Relaxed surfaces of H5RbCa2S4Ba2Sr2 (C2/m)

Miller indices refer to the conventional cell with roughly a = 38.1 Å, b = 4.4 Å, c = 8.9 Å, beta = 96.7°. A slab's termination, or an adsorbate's site, needn't be the most stable one. Unless it was free, the lattice is the bulk crystal's, which may come from another functional.

A (100) slab (4 Ba, 4 Ca, 10 H, 2 Rb, 8 S and 4 Sr atoms), relaxed in r2SCAN with the first 12 atoms held:
32
Lattice="4.4058 0 0 0 8.8721 0 0 0 33.1148" pbc="T T F"
Ba 0 4.46 12.618
S 2.203 2.084 12.996
S 2.203 6.788 13.062
Sr 0 8.855 13.082
S 0 4.56 16.028
S 0 8.81 16.012
Ba 2.203 2.295 16.069
Sr 2.203 6.648 16.072
Sr 0 4.513 19.148
S 2.203 2.351 19.208
S 2.203 6.6 19.192
Ba 0 8.866 19.151
H 2.203 2.303 7.942
Rb 0 0.026 8.014
H 2.203 6.605 7.984
Rb 0 4.467 8.055
H 2.203 0.021 10.022
Ca 2.203 2.216 10.254
H 0 2.48 10.265
H 0 6.468 10.346
Ca 2.203 6.706 10.297
H 2.203 4.462 10.555
Sr 2.203 2.314 22.13
S 0 4.358 22.138
S 0 0.233 22.242
Ba 2.203 6.703 22.658
H 0 6.685 24.553
Ca 0 4.425 24.839
H 2.203 4.697 24.756
Ca 0 0.078 24.927
H 2.203 8.596 24.953
H 0 2.264 25.306

A (100) slab (4 Ba, 4 Ca, 10 H, 2 Rb, 8 S and 4 Sr atoms), relaxed in r2SCAN:
32
Lattice="4.4058 0 0 0 8.8721 0 0 0 32.0719" pbc="T T F"
Ba 0 0.014 7.939
S 2.203 2.354 7.993
Sr 0 4.498 8.116
S 2.203 6.603 8.128
Sr 2.203 2.269 10.925
S 0 0.186 10.981
S 0 4.337 11.008
Ba 2.203 6.693 11.401
H 0 6.702 13.482
Ca 0 0.083 13.734
Ca 0 4.449 13.748
H 2.203 4.717 13.728
H 2.203 8.696 13.715
H 0 2.265 13.974
H 0 0.047 16.036
H 0 4.483 16.036
Rb 2.203 6.706 16.002
Rb 2.203 2.261 16.07
H 0 6.702 18.098
Ca 0 0.011 18.337
H 2.203 4.249 18.344
Ca 0 4.518 18.324
H 2.203 0.27 18.357
H 0 2.264 18.59
Ba 2.203 2.273 20.671
S 0 4.63 21.064
Sr 2.203 6.698 21.147
S 0 8.78 21.091
S 2.203 2.363 23.943
Sr 0 4.468 23.956
Ba 0 0.08 24.133
S 2.203 6.613 24.079
